Relaxed structures: Fm-3m Ir(100) on F-43m CdS(110)

10 cells of Ir(100) on 3 of CdS(110), with [01-3] along [001]; the film is strained by +2.6% and −3.3% in the plane and +0.4% along its normal. The learned potential PET-MAD placed the film on the substrate, for up to three pairs of terminations. DFT then relaxed up to 6 Å on each side of the interface, with the rest of the substrate held and the rest of the film rigid, and the same atoms of each slab alone.

The interface (Cd33Ir70S33), relaxed in r2SCAN+rVV10:
136
Lattice="0 5.862 0 -12.4352 0 0 0 0 48" pbc="T T F"
S -10.355 1.59 6.874
S -6.21 1.59 6.874
S -2.065 1.59 6.874
Cd -12.429 0.443 7.522
Cd -8.283 0.443 7.522
Cd -4.138 0.443 7.522
Cd -10.358 2.965 8.971
Cd -6.213 2.965 8.971
Cd -2.067 2.965 8.971
S -12.43 4.418 9.14
S -8.285 4.418 9.14
S -4.14 4.418 9.14
S -10.359 1.511 11.111
S -6.214 1.511 11.111
S -2.069 1.511 11.111
Cd -12.432 0.048 11.205
Cd -8.287 0.048 11.205
Cd -4.142 0.048 11.205
Cd -10.363 2.931 13.215
Cd -6.218 2.931 13.215
Cd -2.072 2.931 13.215
S -8.29 4.396 13.215
S -4.145 4.396 13.215
S 0 4.396 13.215
Cd -8.29 0 15.288
Cd -4.145 0 15.288
Cd 0 0 15.288
S -10.363 1.466 15.288
S -6.218 1.466 15.288
S -2.072 1.466 15.288
Cd -10.363 2.931 17.361
Cd -6.218 2.931 17.361
Cd -2.072 2.931 17.361
S -8.29 4.396 17.361
S -4.145 4.396 17.361
S 0 4.396 17.361
Cd -8.29 0 19.433
Cd -4.145 0 19.433
Cd 0 0 19.433
S -10.363 1.466 19.433
S -6.218 1.466 19.433
S -2.072 1.466 19.433
Cd -10.363 2.931 21.506
Cd -6.218 2.931 21.506
Cd -2.072 2.931 21.506
S -8.29 4.396 21.506
S -4.145 4.396 21.506
S 0 4.396 21.506
Cd -12.42 0.15 23.436
Cd -8.06 0.137 23.452
Cd -4.38 0.051 23.518
S -2.162 1.382 23.54
S -10.282 1.441 23.561
S -6.192 1.72 23.727
S -0.053 4.267 25.26
Cd -2.211 2.937 25.459
Cd -10.199 3.076 25.451
S -4.224 4.435 25.639
S -8.219 4.59 25.612
Cd -6.324 4.024 27.261
Cd -12.371 5.328 27.438
Cd -3.063 5.455 27.559
Cd -9.232 5.609 27.647
S -11.011 2.056 27.683
S -5.668 1.077 28.239
S -1.885 2.296 28.216
Ir -12.371 2.842 29.445
Ir -1.204 0.436 29.627
Ir -9.843 1.635 29.631
Ir -3.712 1.622 29.598
Ir -7.422 0.447 29.688
Ir -6.2 2.826 29.674
Ir -2.452 3.97 29.706
Ir -4.944 5.124 29.673
Ir -8.627 3.955 29.752
Ir -11.093 5.134 29.759
Ir -11.779 1.05 31.536
Ir -0.55 4.551 31.53
Ir -5.531 1.04 31.578
Ir -8.036 2.196 31.58
Ir -1.807 2.2 31.57
Ir -10.507 3.37 31.559
Ir -4.312 3.39 31.567
Ir -6.799 4.55 31.587
Ir -9.264 5.735 31.567
Ir -3.062 5.724 31.569
Ir -1.191 0.447 33.476
Ir -7.408 0.462 33.516
Ir -9.901 1.617 33.484
Ir -3.674 1.63 33.506
Ir -12.384 2.786 33.486
Ir -6.156 2.795 33.496
Ir -8.65 3.965 33.491
Ir -2.433 3.968 33.474
Ir -11.155 5.141 33.471
Ir -4.917 5.14 33.485
Ir -11.762 1.037 35.415
Ir -5.544 1.037 35.415
Ir -8.031 2.21 35.415
Ir -1.814 2.21 35.415
Ir -10.518 3.382 35.415
Ir -4.301 3.382 35.415
Ir -6.788 4.554 35.415
Ir -0.57 4.554 35.415
Ir -9.275 5.727 35.415
Ir -3.057 5.727 35.415
Ir -7.408 0.45 37.351
Ir -1.191 0.45 37.351
Ir -9.895 1.623 37.351
Ir -3.678 1.623 37.351
Ir -12.382 2.795 37.351
Ir -6.165 2.795 37.351
Ir -8.652 3.967 37.351
Ir -2.434 3.967 37.351
Ir -11.139 5.14 37.351
Ir -4.921 5.14 37.351
Ir -11.761 1.035 39.283
Ir -5.543 1.035 39.283
Ir -8.03 2.207 39.283
Ir -1.812 2.207 39.283
Ir -10.517 3.38 39.283
Ir -4.3 3.38 39.283
Ir -6.787 4.552 39.283
Ir -0.569 4.552 39.283
Ir -9.274 5.725 39.283
Ir -3.056 5.725 39.283
Ir -7.406 0.448 41.117
Ir -1.189 0.448 41.117
Ir -9.893 1.621 41.117
Ir -3.676 1.621 41.117
Ir -12.381 2.793 41.117
Ir -6.163 2.793 41.117
Ir -8.65 3.966 41.117
Ir -2.432 3.966 41.117
Ir -11.137 5.138 41.117
Ir -4.919 5.138 41.117

The strained slab of Fm-3m Ir(100) alone (Ir70), relaxed in r2SCAN+rVV10:
70
Lattice="0 5.862 0 -12.4352 0 0 0 0 25.6" pbc="T T F"
Ir -7.402 0.501 7.107
Ir -1.184 0.501 7.107
Ir -9.889 1.673 7.107
Ir -3.671 1.673 7.107
Ir -12.376 2.846 7.107
Ir -6.159 2.846 7.107
Ir -8.646 4.018 7.107
Ir -2.428 4.018 7.107
Ir -11.133 5.191 7.107
Ir -4.915 5.191 7.107
Ir -11.754 1.087 8.935
Ir -5.536 1.087 8.935
Ir -8.024 2.26 8.935
Ir -1.806 2.26 8.935
Ir -10.511 3.432 8.935
Ir -4.293 3.432 8.935
Ir -6.78 4.604 8.935
Ir -0.562 4.604 8.935
Ir -9.267 5.777 8.935
Ir -3.05 5.777 8.935
Ir -7.402 0.501 10.874
Ir -1.184 0.501 10.874
Ir -9.889 1.674 10.874
Ir -3.671 1.674 10.874
Ir -12.376 2.846 10.874
Ir -6.158 2.846 10.874
Ir -8.645 4.018 10.874
Ir -2.428 4.018 10.874
Ir -11.132 5.191 10.874
Ir -4.915 5.191 10.874
Ir -11.755 1.088 12.8
Ir -5.537 1.088 12.8
Ir -8.024 2.26 12.8
Ir -1.806 2.26 12.8
Ir -10.511 3.432 12.8
Ir -4.293 3.432 12.8
Ir -6.78 4.605 12.8
Ir -0.563 4.605 12.8
Ir -9.268 5.777 12.8
Ir -3.05 5.777 12.8
Ir -7.401 0.5 14.736
Ir -1.183 0.5 14.736
Ir -9.888 1.673 14.736
Ir -3.67 1.673 14.736
Ir -12.375 2.845 14.736
Ir -6.157 2.845 14.736
Ir -8.644 4.018 14.736
Ir -2.427 4.018 14.736
Ir -11.132 5.19 14.736
Ir -4.914 5.19 14.736
Ir -11.753 1.085 16.668
Ir -5.536 1.085 16.668
Ir -8.023 2.258 16.668
Ir -1.805 2.258 16.668
Ir -10.51 3.43 16.668
Ir -4.292 3.43 16.668
Ir -6.779 4.603 16.668
Ir -0.562 4.603 16.668
Ir -9.266 5.775 16.668
Ir -3.049 5.775 16.668
Ir -7.399 0.499 18.502
Ir -1.182 0.499 18.502
Ir -9.886 1.671 18.502
Ir -3.668 1.671 18.502
Ir -12.373 2.843 18.502
Ir -6.156 2.843 18.502
Ir -8.643 4.016 18.502
Ir -2.425 4.016 18.502
Ir -11.13 5.188 18.502
Ir -4.912 5.188 18.502
